Relaxed structures: Fddd Ag2SO4(111) on P63mc AlN(10-10)

2 cells of Ag2SO4(111) on 5 of AlN(10-10), with [1-10] along [1-21-3]; the film is strained by +1.2% and −3.9% in the plane and +2.6% along its normal. The learned potential PET-MAD placed the film on the substrate, for up to three pairs of terminations. DFT then relaxed up to 6 Å on each side of the interface, with the rest of the substrate held and the rest of the film rigid, and the same atoms of each slab alone.

The interface (32 Ag, 70 Al, 70 N, 64 O and 16 S atoms), relaxed in r2SCAN+rVV10:
252
Lattice="3.1016 4.9718 0 -12.4063 4.9718 0 0 0 50.4" pbc="T T F"
N -6.205 3.088 7.016
N -3.103 3.088 7.016
N -0.002 3.088 7.016
N -9.306 8.06 7.016
N -6.205 8.06 7.016
Al -9.308 4.838 7.212
Al -6.206 4.838 7.212
Al -3.104 4.838 7.212
Al -0.003 4.838 7.212
Al -9.308 9.81 7.212
Al -4.653 2.504 7.782
Al -1.552 2.504 7.782
Al 1.55 2.504 7.782
N -10.858 5.576 7.845
N -7.757 5.576 7.845
N -4.655 5.576 7.845
N -1.553 5.576 7.845
N 1.548 5.576 7.845
Al -7.755 7.476 7.782
Al -4.653 7.476 7.782
N -4.654 3.065 9.655
N -1.552 3.065 9.655
N 1.55 3.065 9.655
Al -10.857 4.949 9.691
Al -7.755 4.949 9.691
Al -4.654 4.949 9.691
Al -1.552 4.949 9.691
Al 1.55 4.949 9.691
N -7.755 8.037 9.655
N -4.654 8.037 9.655
N -0.002 0.586 10.542
Al -6.204 2.49 10.538
Al -3.103 2.49 10.538
Al -0.001 2.49 10.538
N -9.306 5.558 10.542
N -6.205 5.558 10.542
N -3.103 5.558 10.542
N -0.002 5.558 10.542
Al -9.306 7.461 10.538
Al -6.204 7.461 10.538
N -6.203 3.066 12.336
N -3.102 3.066 12.336
N 0 3.066 12.336
Al -9.305 4.963 12.336
Al -6.203 4.963 12.336
Al -3.102 4.963 12.336
Al 0 4.963 12.336
N -9.305 8.038 12.336
N -6.203 8.038 12.336
Al -9.305 9.935 12.336
Al -4.652 2.478 13.232
Al -1.551 2.478 13.232
N -10.856 5.552 13.232
N -7.754 5.552 13.232
N -4.652 5.552 13.232
N -1.551 5.552 13.232
N 1.551 5.552 13.232
Al -10.856 7.449 13.232
Al -7.754 7.449 13.232
Al -4.652 7.449 13.232
N -4.652 3.066 15.022
N -1.551 3.066 15.022
N 1.551 3.066 15.022
Al -10.856 4.963 15.022
Al -7.754 4.963 15.022
Al -4.652 4.963 15.022
Al -1.551 4.963 15.022
Al 1.551 4.963 15.022
N -7.754 8.038 15.022
N -4.652 8.038 15.022
N 0 0.58 15.918
Al -3.102 2.478 15.918
Al 0 2.478 15.918
N -9.305 5.552 15.918
N -6.203 5.552 15.918
N -3.102 5.552 15.918
N 0 5.552 15.918
Al -9.305 7.449 15.918
Al -6.203 7.449 15.918
Al -3.102 7.449 15.918
N -6.203 3.066 17.708
N -3.102 3.066 17.708
N 0 3.066 17.708
Al -9.305 4.963 17.708
Al -6.203 4.963 17.708
Al -3.102 4.963 17.708
Al 0 4.963 17.708
N -9.305 8.038 17.708
N -6.203 8.038 17.708
Al -9.305 9.935 17.708
Al -4.652 2.478 18.604
Al -1.551 2.478 18.604
N -10.856 5.552 18.604
N -7.754 5.552 18.604
N -4.652 5.552 18.604
N -1.551 5.552 18.604
N 1.551 5.552 18.604
Al -10.856 7.449 18.604
Al -7.754 7.449 18.604
Al -4.652 7.449 18.604
N -4.637 3.061 20.4
N -1.549 3.061 20.417
N 1.528 3.068 20.404
Al -10.872 4.975 20.403
Al -7.746 4.972 20.389
Al -4.642 4.958 20.39
Al -1.544 4.962 20.398
Al 1.542 4.972 20.401
N -7.756 8.043 20.41
N -4.639 8.048 20.386
N -0.017 0.583 21.309
Al -3.096 2.463 21.318
Al -0.013 2.479 21.337
N 0.004 5.537 21.298
N -9.308 5.562 21.253
N -6.194 5.559 21.264
N -3.096 5.551 21.256
Al -6.175 7.441 21.255
Al -3.09 7.442 21.275
Al -9.329 7.451 21.264
Al -9.29 4.985 23.045
N -6.181 3.103 23.061
N -3.107 3.076 23.136
Al -6.159 4.984 23.084
Al -3.077 4.974 23.067
Al -0.021 4.98 23.129
Al 3.034 4.987 23.131
N -9.356 8.049 23.084
N -6.147 8.071 23.075
N 0.001 3.061 23.194
Al -7.743 7.424 23.727
N -7.737 5.621 23.818
Al -4.672 2.392 23.896
N -10.856 5.524 23.873
N -4.629 5.626 23.85
N -1.563 5.558 23.919
Al -4.592 7.432 23.903
N -1.587 0.638 24.001
Al -1.581 2.484 24.041
Al -10.847 7.363 23.985
Ag -7.729 9.255 25.558
O -4.918 2.922 25.679
Ag -3.734 5.194 25.765
O -10.585 7.721 25.81
O -4.24 7.845 25.777
O -1.804 3.024 25.916
Ag 0.512 5.161 25.913
Ag -8.089 5.489 25.931
S -6.089 3.091 26.584
O 0.212 1.221 26.742
O -7.796 7.709 26.943
S -10.933 6.887 27.028
O -6.152 4.441 27.153
S -1.886 3.469 27.34
O -9.875 5.899 27.312
O -3.214 4.058 27.625
O -0.826 4.472 27.61
O -2.851 7.073 27.674
O 1.36 2.819 28.187
O -1.774 2.3 28.252
Ag 2.317 4.871 28.327
S -7.221 7.734 28.32
O -5.786 8.015 28.283
Ag -4.694 5.853 28.474
O -7.489 6.384 28.889
Ag -3.978 1.612 29.056
O -7.95 8.774 29.103
Ag -9.581 5.701 29.729
Ag -6.565 4.439 29.891
Ag -0.192 2.237 30.016
O 1.575 3.965 30.748
O -4.583 6.437 30.786
O -2.324 1.281 30.968
O -8.527 3.767 30.968
Ag -2.552 5.584 31.228
Ag -8.755 8.07 31.228
O -5.165 3.241 31.357
O -11.368 5.727 31.357
O -0.65 4.369 31.508
O -6.853 6.855 31.508
S 0.74 4.889 31.553
S -5.463 7.375 31.553
S -4.683 3.31 32.759
O -3.298 3.839 32.808
S -10.887 5.796 32.759
O -9.501 6.325 32.808
O 1.222 4.971 32.954
O -4.981 7.457 32.954
Ag -1.392 2.621 33.086
Ag -7.595 5.107 33.086
O -4.718 1.943 33.337
O -10.921 4.429 33.337
O 0.669 1.756 33.536
O -5.534 4.242 33.536
Ag -3.686 5.986 34.282
Ag -9.89 8.472 34.282
Ag -0.164 5.767 34.813
Ag -6.367 8.253 34.813
O -1.416 2.535 35.562
O -7.619 5.021 35.562
O -2.226 4.835 35.752
O -8.429 7.321 35.752
Ag 0.647 1.68 36.012
Ag -5.556 4.166 36.012
O 1.136 4.309 36.141
O -5.067 6.795 36.141
O -3.654 2.951 36.292
S -2.264 3.471 36.337
O -9.857 5.437 36.292
S -8.467 5.957 36.337
S 1.618 4.378 37.543
S -4.586 6.864 37.543
O 3.003 4.907 37.592
O -3.2 7.393 37.592
O -1.782 3.554 37.738
O -7.985 6.039 37.738
Ag -1.294 6.175 37.869
Ag -7.498 8.661 37.869
O 1.583 3.011 38.121
O -4.62 5.497 38.121
O 0.767 5.31 38.32
O -5.436 7.796 38.32
Ag -0.485 2.158 39.108
Ag -6.688 4.644 39.108
Ag -2.943 4.494 39.672
Ag -9.146 6.98 39.672
O -5.022 3.536 40.309
O -11.225 6.022 40.309
O -1.178 6.19 40.403
O -7.381 8.676 40.403
Ag 0.936 5.452 40.778
Ag -5.267 7.938 40.778
O -3.406 6.728 41.048
O -9.609 9.214 41.048
S -5.108 2.267 41.075
S -11.311 4.753 41.075
O -1.654 2.982 41.221
O -7.857 5.468 41.221
O -4.654 2.496 42.456
O 0.376 3.536 42.463
O -10.857 4.982 42.456
O -5.827 6.022 42.463
S -1.06 3.163 42.579
Ag -3.878 4.828 42.577
S -7.263 5.648 42.579
Ag -10.081 7.313 42.577
O -1.752 4.308 43.264
O -7.955 6.794 43.264
O -1.188 1.927 43.369
O -7.391 4.413 43.369
Ag -0.052 5.897 43.415
Ag -6.255 8.383 43.415

The strained slab of Fddd Ag2SO4(111) alone (32 Ag, 64 O and 16 S atoms), relaxed in r2SCAN+rVV10:
112
Lattice="3.1016 4.9718 0 -12.4063 4.9718 0 0 0 32" pbc="T T F"
Ag -3.715 5.839 7.121
Ag -9.918 8.325 7.121
O 0.512 2.363 7.209
O -5.691 4.849 7.209
O -5.125 2.468 7.32
O -11.328 4.953 7.32
S 0.39 1.128 8.005
Ag -2.997 1.95 7.989
S -5.813 3.614 8.005
Ag -9.2 4.436 7.989
O -1.047 0.759 8.125
O -7.251 3.245 8.125
O -2.194 4.288 8.086
O -8.398 6.773 8.086
O -5.213 3.796 9.359
O -11.416 6.282 9.359
S -1.764 4.503 9.478
O -0.368 5.023 9.531
S -7.968 6.989 9.478
O -6.572 7.509 9.531
Ag 1.505 3.827 9.76
Ag -4.699 6.313 9.76
O -1.849 3.22 10.224
O -2.612 5.534 10.151
O -8.052 5.706 10.224
O -8.815 8.021 10.151
Ag -3.934 2.28 10.894
Ag -10.137 4.766 10.894
Ag -0.189 2.128 11.449
Ag -6.392 4.614 11.448
O 1.665 3.931 12.226
O -4.538 6.417 12.226
O -2.252 1.26 12.421
O -8.455 3.746 12.421
Ag -2.481 5.562 12.681
Ag -8.684 8.048 12.681
O -5.093 3.22 12.81
O -11.296 5.705 12.81
O -0.578 4.347 12.961
S 0.811 4.867 13.006
O -6.781 6.833 12.961
S -5.392 7.353 13.006
S -4.612 3.288 14.212
S -10.815 5.774 14.212
O -3.226 3.818 14.261
O -9.429 6.303 14.261
O 1.294 4.95 14.407
O -4.909 7.436 14.407
Ag -1.321 2.6 14.539
Ag -7.524 5.086 14.539
O -4.647 1.921 14.79
O -10.85 4.407 14.79
O 0.741 1.735 14.989
O -5.462 4.22 14.989
Ag -3.615 5.964 15.735
Ag -9.818 8.45 15.735
Ag -0.093 5.745 16.266
Ag -6.296 8.231 16.266
O -1.344 2.513 17.015
O -7.547 4.999 17.015
O -2.154 4.813 17.204
O -8.358 7.299 17.204
Ag 0.719 1.658 17.465
Ag -5.484 4.144 17.465
O 1.208 4.287 17.594
O -4.995 6.773 17.594
O -3.582 2.929 17.744
O -9.785 5.415 17.744
S -2.192 3.449 17.79
S -8.396 5.935 17.79
S 1.689 4.356 18.995
S -4.514 6.842 18.995
O -3.129 7.371 19.045
O -9.332 9.857 19.045
O -1.71 3.532 19.191
O -7.913 6.018 19.191
Ag -1.223 6.153 19.322
Ag -7.426 8.639 19.322
O 1.654 2.989 19.574
O -4.549 5.475 19.574
O 0.839 5.288 19.773
O -5.365 7.774 19.773
Ag -0.414 2.136 20.561
Ag -6.617 4.622 20.561
Ag -2.871 4.472 21.125
Ag -9.075 6.958 21.125
O -4.95 3.514 21.762
O -11.153 6 21.762
O -1.106 6.169 21.856
O -7.31 8.655 21.856
Ag 1.008 5.431 22.231
Ag -5.195 7.917 22.231
S -5.037 2.245 22.528
S -11.24 4.731 22.528
O -3.334 6.707 22.501
O -9.538 9.193 22.501
O -1.582 2.961 22.674
O -7.785 5.447 22.674
O -4.583 2.474 23.909
O 0.448 3.514 23.916
O -10.786 4.96 23.909
O -5.755 6 23.916
S -0.989 3.141 24.032
Ag -3.806 4.806 24.03
S -7.192 5.627 24.032
Ag -10.01 7.292 24.03
O -1.68 4.286 24.717
O -7.883 6.772 24.717
O -1.117 1.905 24.822
O -7.32 4.391 24.822
Ag 0.02 5.875 24.868
Ag -6.184 8.361 24.868
